Relaxed structures from a DFT study of these cases:
- Co (P63/mmc)
- pseudomorphic Co on Au(110)

They can include metastable forms and reference structures, such as a clean host or a free molecule. Learned potentials proposed many of the starting structures, and made any amorphous part.

Whole layers (Au11Co, net moment 2.1 μB), relaxed in r2SCAN+rVV10 with the first 3 atoms held:
12
Lattice="2.8996 0 0 0 4.1007 0 0 0 36.5" pbc="T T F"
Au 0 0 2
Au 1.45 2.05 3.45
Au 0 0 4.9
Au 1.449 2.05 6.351
Au 2.898 0 7.807
Au 1.447 2.05 9.254
Au 2.896 0 10.711
Au 1.446 2.05 12.154
Au 0.001 0 13.634
Au 1.458 2.05 15.023
Au 0.221 0 16.785
Co 1.718 2.05 17.566

Whole layers (Au11Co, net moment 2 μB), relaxed in PBEsol with the first 3 atoms held:
12
Lattice="2.8872 0 0 0 4.0832 0 0 0 36.3441" pbc="T T F"
Au 0 0 1.992
Au 1.444 2.042 3.435
Au 0 0 4.879
Au 1.444 2.042 6.321
Au 0 0 7.769
Au 1.444 2.042 9.208
Au 0.001 0 10.657
Au 1.446 2.042 12.092
Au 0.008 0 13.563
Au 1.457 2.042 14.944
Au 0.205 0 16.723
Co 1.67 2.042 17.445

Whole layers (Au11Co, net moment 1.9 μB), relaxed in PBEsol with the first 3 atoms held:
12
Lattice="2.8872 0 0 0 4.0832 0 0 0 36.3441" pbc="T T F"
Au 0 0 1.992
Au 1.444 2.042 3.435
Au 0 0 4.879
Au 1.444 2.042 6.322
Au 0 0 7.767
Au 1.443 2.042 9.211
Au 2.887 0 10.652
Au 1.443 2.042 12.101
Au 2.886 0 13.554
Au 1.442 2.042 14.963
Au 1.442 0 16.892
Co 2.886 2.042 17.215

Whole layers (Au11Co, net moment 2 μB), relaxed in rev-vdW-DF2 with the first 3 atoms held:
12
Lattice="2.9225 0 0 0 4.133 0 0 0 36.7876" pbc="T T F"
Au 0 0 2.016
Au 1.461 2.067 3.477
Au 0 0 4.938
Au 1.461 2.067 6.402
Au 0 0 7.864
Au 1.461 2.067 9.329
Au 0 0 10.787
Au 1.461 2.067 12.256
Au 0 0 13.729
Au 1.461 2.067 15.152
Au 1.461 0 17.196
Co 0 2.067 17.403

Whole layers (Au11Co, net moment 2.1 μB), relaxed in RPBE with the first 3 atoms held:
12
Lattice="2.9686 0 0 0 4.1982 0 0 0 37.368" pbc="T T F"
Au 0 0 2.048
Au 1.484 2.099 3.532
Au 0 0 5.016
Au 1.484 2.099 6.505
Au 2.968 0 7.989
Au 1.484 2.099 9.479
Au 0 0 10.957
Au 1.484 2.099 12.456
Au 0.002 0 13.944
Au 1.497 2.099 15.404
Au 1.486 0 17.565
Co 0.004 2.099 17.689

Whole layers (Au11Co, net moment 2.2 μB), relaxed in r2SCAN+rVV10 with the first 3 atoms held:
12
Lattice="2.8996 0 0 0 4.1007 0 0 0 36.5" pbc="T T F"
Au 0 0 2
Au 1.45 2.05 3.45
Au 0 0 4.9
Au 1.449 2.05 6.352
Au 2.898 0 7.805
Au 1.448 2.051 9.256
Au 2.897 0.001 10.705
Au 1.447 2.051 12.161
Au 2.895 0.001 13.629
Au 1.448 2.051 15.034
Au 1.454 0.001 17.044
Co 0.01 2.052 17.329

Whole layers (Au11Co2, net moment 3.8 μB), relaxed in PBEsol with the first 3 atoms held:
13
Lattice="2.8872 0 0 0 4.0832 0 0 0 36.3441" pbc="T T F"
Au 0 0 1.992
Au 1.444 2.042 3.435
Au 0 0 4.879
Au 1.447 2.041 6.318
Au 0.006 0 7.771
Au 1.452 2.041 9.205
Au 0.011 4.082 10.661
Au 1.458 2.041 12.098
Au 0.015 4.082 13.539
Au 1.458 2.04 15.021
Au 0.017 4.082 16.386
Co 0.313 2.041 18.047
Co 1.477 4.081 18.504

Whole layers (Au11Co2, net moment 3.8 μB), relaxed in rev-vdW-DF2 with the first 3 atoms held:
13
Lattice="2.9225 0 0 0 4.133 0 0 0 36.7876" pbc="T T F"
Au 0 0 2.016
Au 1.461 2.067 3.477
Au 0 0 4.938
Au 1.461 2.067 6.398
Au 2.922 0 7.868
Au 1.46 2.067 9.32
Au 2.92 0.001 10.794
Au 1.459 2.067 12.248
Au 2.918 0.001 13.71
Au 1.455 2.068 15.206
Au 2.92 0.001 16.596
Co 0.311 2.068 18.286
Co 1.47 0.001 18.736

Whole layers (Au11Co2, net moment 3.8 μB), relaxed in RPBE with the first 3 atoms held:
13
Lattice="2.9686 0 0 0 4.1982 0 0 0 37.368" pbc="T T F"
Au 0 0 2.048
Au 1.484 2.099 3.532
Au 0 0 5.016
Au 1.485 2.099 6.501
Au 0.001 4.198 7.993
Au 1.485 2.098 9.469
Au 0.001 4.197 10.967
Au 1.487 2.098 12.444
Au 0.002 4.196 13.93
Au 1.485 2.097 15.448
Au 0.014 4.196 16.866
Co 0.363 2.097 18.586
Co 1.527 4.196 19.046

Whole layers (Au11Co2, net moment 4 μB), relaxed in r2SCAN+rVV10 with the first 3 atoms held:
13
Lattice="2.8996 0 0 0 4.1007 0 0 0 36.5" pbc="T T F"
Au 0 0 2
Au 1.45 2.05 3.45
Au 0 0 4.9
Au 1.451 2.05 6.348
Au 0.002 0 7.807
Au 1.453 2.05 9.248
Au 0.004 4.099 10.711
Au 1.456 2.049 12.15
Au 0.01 0.001 13.606
Au 1.457 2.055 15.081
Au 0.005 0.006 16.481
Co 0.194 2.042 18.152
Co 1.533 4.072 18.678

Whole layers (Au11Co2, net moment 4 μB), relaxed in r2SCAN+rVV10 with the first 3 atoms held:
13
Lattice="2.8996 0 0 0 4.1007 0 0 0 36.5" pbc="T T F"
Au 0 0 2
Au 1.45 2.05 3.45
Au 0 0 4.9
Au 1.45 2.051 6.349
Au 0.001 0.001 7.807
Au 1.451 2.052 9.248
Au 0.001 0.002 10.712
Au 1.452 2.053 12.151
Au 0.005 0.001 13.608
Au 1.449 2.048 15.082
Au 2.896 4.097 16.483
Co 0.188 2.061 18.154
Co 1.524 0.032 18.681

Whole layers (Au11Co2, net moment 4 μB), relaxed in r2SCAN+rVV10 with the first 3 atoms held:
13
Lattice="2.8996 0 0 0 4.1007 0 0 0 36.5" pbc="T T F"
Au 0 0 2
Au 1.45 2.05 3.45
Au 0 0 4.9
Au 1.45 2.05 6.348
Au 0.001 0 7.807
Au 1.452 2.05 9.247
Au 0.003 0 10.712
Au 1.452 2.05 12.149
Au 0 0 13.608
Au 1.455 2.05 15.079
Au 0.009 0 16.484
Co 2.774 2.05 18.177
Co 1.386 0 18.669

Whole layers (Au11Co2, net moment 4 μB), relaxed in r2SCAN+rVV10 with the first 3 atoms held:
13
Lattice="2.8996 0 0 0 4.1007 0 0 0 36.5" pbc="T T F"
Au 0 0 2
Au 1.45 2.05 3.45
Au 0 0 4.9
Au 1.449 2.05 6.349
Au 2.897 0 7.807
Au 1.447 2.051 9.248
Au 2.896 0.001 10.712
Au 1.444 2.051 12.151
Au 2.891 4.099 13.608
Au 1.444 2.045 15.082
Au 2.896 4.095 16.483
Co 2.703 2.058 18.154
Co 1.367 0.029 18.681

Whole layers (Au11Co2, net moment 4 μB), relaxed in r2SCAN+rVV10 with the first 3 atoms held:
13
Lattice="2.8996 0 0 0 4.1007 0 0 0 36.5" pbc="T T F"
Au 0 0 2
Au 1.45 2.05 3.45
Au 0 0 4.9
Au 1.449 2.051 6.348
Au 2.898 0.001 7.807
Au 1.448 2.051 9.248
Au 2.897 0.001 10.712
Au 1.445 2.051 12.151
Au 2.892 0.003 13.607
Au 1.447 2.058 15.081
Au 0 0.009 16.482
Co 2.709 2.045 18.153
Co 1.374 4.074 18.68

Whole layers (Au11Co2, net moment 3.9 μB), relaxed in r2SCAN+rVV10 with the first 3 atoms held:
13
Lattice="2.8996 0 0 0 4.1007 0 0 0 36.5" pbc="T T F"
Au 0 0 2
Au 1.45 2.05 3.45
Au 0 0 4.9
Au 1.45 2.05 6.348
Au 0 0 7.805
Au 1.45 2.05 9.248
Au 0 0 10.704
Au 1.45 2.05 12.155
Au 0 0 13.592
Au 1.45 2.05 15.099
Au 0 0 16.461
Co 0 2.05 18.027
Co 0 0 19.055

Whole layers (Au11Co3, net moment 5.7 μB), relaxed in PBEsol with the first 3 atoms held:
14
Lattice="2.8872 0 0 0 4.0832 0 0 0 36.3441" pbc="T T F"
Au 0 0 1.992
Au 1.444 2.042 3.435
Au 0 0 4.879
Au 1.444 2.042 6.317
Au 0.001 0 7.769
Au 1.445 2.042 9.206
Au 0.002 0 10.655
Au 1.446 2.042 12.103
Au 0.003 0 13.527
Au 1.447 2.042 15.035
Au 0.003 0 16.373
Co 0.01 2.042 17.978
Co 1.448 4.081 18.591
Co 1.455 2.038 19.699

Whole layers (Au11Co3, net moment 5.7 μB), relaxed in rev-vdW-DF2 with the first 3 atoms held:
14
Lattice="2.9225 0 0 0 4.133 0 0 0 36.7876" pbc="T T F"
Au 0 0 2.016
Au 1.461 2.067 3.477
Au 0 0 4.938
Au 1.462 2.067 6.397
Au 0.001 0.001 7.867
Au 1.463 2.067 9.323
Au 0.003 0.001 10.79
Au 1.464 2.068 12.256
Au 0.004 0.002 13.699
Au 1.467 2.069 15.226
Au 0.006 0.003 16.586
Co 0.007 2.069 18.212
Co 1.468 0.001 18.823
Co 1.467 2.067 19.938

Whole layers (Au11Co3, net moment 5.9 μB), relaxed in RPBE with the first 3 atoms held:
14
Lattice="2.9686 0 0 0 4.1982 0 0 0 37.368" pbc="T T F"
Au 0 0 2.048
Au 1.484 2.099 3.532
Au 0 0 5.016
Au 1.487 2.099 6.499
Au 0.006 4.197 7.993
Au 1.493 2.098 9.471
Au 0.012 4.196 10.964
Au 1.5 2.097 12.452
Au 0.019 4.195 13.921
Au 1.506 2.095 15.47
Au 0.023 4.194 16.858
Co 0.024 2.095 18.53
Co 1.508 4.197 19.122
Co 1.508 2.099 20.275

Whole layers (Au11Co3, net moment 6.1 μB), relaxed in r2SCAN+rVV10 with the first 3 atoms held:
14
Lattice="2.8996 0 0 0 4.1007 0 0 0 36.5" pbc="T T F"
Au 0 0 2
Au 1.45 2.05 3.45
Au 0 0 4.9
Au 1.45 2.051 6.349
Au 0 0.001 7.806
Au 1.45 2.052 9.253
Au 0 0.003 10.711
Au 1.45 2.054 12.156
Au 0 0.004 13.625
Au 1.45 2.056 15.057
Au 0 0.006 16.627
Co 1.45 2.057 17.684
Co 1.45 0.006 19.015
Co 0 2.058 19.508

Whole layers (Au11Co3, net moment 6.1 μB), relaxed in r2SCAN+rVV10 with the first 3 atoms held:
14
Lattice="2.8996 0 0 0 4.1007 0 0 0 36.5" pbc="T T F"
Au 0 0 2
Au 1.45 2.05 3.45
Au 0 0 4.9
Au 1.45 2.051 6.347
Au 0 0.001 7.807
Au 1.45 2.053 9.25
Au 0 0.003 10.709
Au 1.45 2.054 12.159
Au 0 0.005 13.599
Au 1.45 2.057 15.098
Au 0 0.006 16.471
Co 0 2.057 18.14
Co 1.45 0.007 18.688
Co 1.45 2.059 19.928

Whole layers (Au11Co3, net moment 6.1 μB), relaxed in r2SCAN+rVV10 with the first 3 atoms held:
14
Lattice="2.8996 0 0 0 4.1007 0 0 0 36.5" pbc="T T F"
Au 0 0 2
Au 1.45 2.05 3.45
Au 0 0 4.9
Au 1.45 2.05 6.349
Au 0.001 0 7.807
Au 1.451 2.05 9.253
Au 0 0 10.712
Au 1.448 2.05 12.157
Au 2.898 0 13.626
Au 1.438 2.05 15.056
Au 2.819 0 16.627
Co 1.348 2.05 17.685
Co 1.44 0 19.02
Co 2.839 2.051 19.525

Whole layers (Au11Co3, net moment 6.2 μB), relaxed in r2SCAN+rVV10 with the first 3 atoms held:
14
Lattice="2.8996 0 0 0 4.1007 0 0 0 36.5" pbc="T T F"
Au 0 0 2
Au 1.45 2.05 3.45
Au 0 0 4.9
Au 1.45 2.051 6.347
Au 0 0.001 7.805
Au 1.45 2.051 9.25
Au 0 0.001 10.704
Au 1.45 2.052 12.161
Au 0 0.002 13.587
Au 1.45 2.053 15.117
Au 0 0.003 16.445
Co 0 2.054 17.93
Co 0 0.004 19.175
Co 1.45 2.055 19.703

Whole layers (Au11Co3, net moment 6.1 μB), relaxed in r2SCAN+rVV10 with the first 3 atoms held:
14
Lattice="2.8996 0 0 0 4.1007 0 0 0 36.5" pbc="T T F"
Au 0 0 2
Au 1.45 2.05 3.45
Au 0 0 4.9
Au 1.45 2.05 6.349
Au 2.899 0 7.807
Au 1.449 2.051 9.253
Au 0 0 10.712
Au 1.452 2.051 12.157
Au 0.003 0.001 13.626
Au 1.463 2.051 15.056
Au 0.083 0.001 16.628
Co 1.553 2.051 17.684
Co 1.461 0.001 19.021
Co 0.062 2.051 19.525

Whole layers (Au11Co3, net moment 5.5 μB), relaxed in PBEsol with the first 3 atoms held:
14
Lattice="2.8872 0 0 0 4.0832 0 0 0 36.3441" pbc="T T F"
Au 0 0 1.992
Au 1.444 2.042 3.435
Au 0 0 4.879
Au 1.444 2.042 6.319
Au 0.001 0 7.765
Au 1.445 2.042 9.206
Au 0.002 0 10.652
Au 1.445 2.042 12.092
Au 0.001 0 13.546
Au 1.444 2.042 14.971
Au 0 0 16.506
Co 1.443 2.042 17.578
Co 1.443 0 18.805
Co 2.887 2.042 19.318

Whole layers (Au11Co3, net moment 5.6 μB), relaxed in rev-vdW-DF2 with the first 3 atoms held:
14
Lattice="2.9225 0 0 0 4.133 0 0 0 36.7876" pbc="T T F"
Au 0 0 2.016
Au 1.461 2.067 3.477
Au 0 0 4.938
Au 1.461 2.067 6.398
Au 2.921 0 7.862
Au 1.459 2.067 9.321
Au 2.92 0 10.785
Au 1.458 2.067 12.245
Au 2.919 0 13.715
Au 1.458 2.067 15.16
Au 2.919 0 16.713
Co 1.458 2.067 17.801
Co 1.458 0 19.035
Co 2.919 2.066 19.549

Whole layers (Au11Co3, net moment 5.8 μB), relaxed in RPBE with the first 3 atoms held:
14
Lattice="2.9686 0 0 0 4.1982 0 0 0 37.368" pbc="T T F"
Au 0 0 2.048
Au 1.484 2.099 3.532
Au 0 0 5.016
Au 1.484 2.099 6.501
Au 2.967 0 7.987
Au 1.482 2.099 9.472
Au 2.965 0 10.956
Au 1.48 2.099 12.444
Au 2.963 0 13.933
Au 1.478 2.099 15.409
Au 2.962 0 16.987
Co 1.477 2.099 18.1
Co 1.477 0 19.346
Co 2.961 2.099 19.878

Whole layers (Au11Co, net moment 1.9 μB), relaxed in PBEsol with the first 3 atoms held:
12
Lattice="2.8872 0 0 0 4.0832 0 0 0 36.3441" pbc="T T F"
Au 0 0 1.992
Au 1.444 2.042 3.435
Au 0 0 4.879
Au 1.444 2.042 6.318
Au 0.002 0 7.768
Au 1.447 2.042 9.203
Au 0.004 0 10.661
Au 1.45 2.042 12.08
Au 0.011 0 13.578
Au 1.457 2.042 14.917
Co 0.049 0 16.353
Au 1.514 2.042 17.561

Whole layers (Au11Co, net moment 1.9 μB), relaxed in rev-vdW-DF2 with the first 3 atoms held:
12
Lattice="2.9225 0 0 0 4.133 0 0 0 36.7876" pbc="T T F"
Au 0 0 2.016
Au 1.461 2.067 3.477
Au 0 0 4.938
Au 1.464 2.067 6.397
Au 0.006 0 7.865
Au 1.471 2.066 9.318
Au 0.013 0 10.796
Au 1.482 2.066 12.231
Au 0.042 0 13.75
Au 1.514 2.066 15.109
Co 0.26 0 16.545
Au 1.837 2.066 17.777

Whole layers (Au11Co, net moment 2 μB), relaxed in RPBE with the first 3 atoms held:
12
Lattice="2.9686 0 0 0 4.1982 0 0 0 37.368" pbc="T T F"
Au 0 0 2.048
Au 1.484 2.099 3.532
Au 0 0 5.016
Au 1.487 2.099 6.501
Au 0.007 0 7.993
Au 1.496 2.099 9.471
Au 0.016 0 10.973
Au 1.51 2.099 12.432
Au 0.063 0 13.986
Au 1.573 2.099 15.359
Co 0.587 4.198 16.848
Au 2.207 2.098 18.058

Whole layers (Au11Co, net moment 2.1 μB), relaxed in r2SCAN+rVV10 with the first 3 atoms held:
12
Lattice="2.8996 0 0 0 4.1007 0 0 0 36.5" pbc="T T F"
Au 0 0 2
Au 1.45 2.05 3.45
Au 0 0 4.9
Au 1.45 2.05 6.35
Au 0.002 0 7.81
Au 1.453 2.05 9.252
Au 0.005 0 10.721
Au 1.463 2.05 12.145
Au 0.043 0 13.664
Au 1.518 2.05 15.006
Co 0.708 4.1 16.497
Au 2.31 2.05 17.628
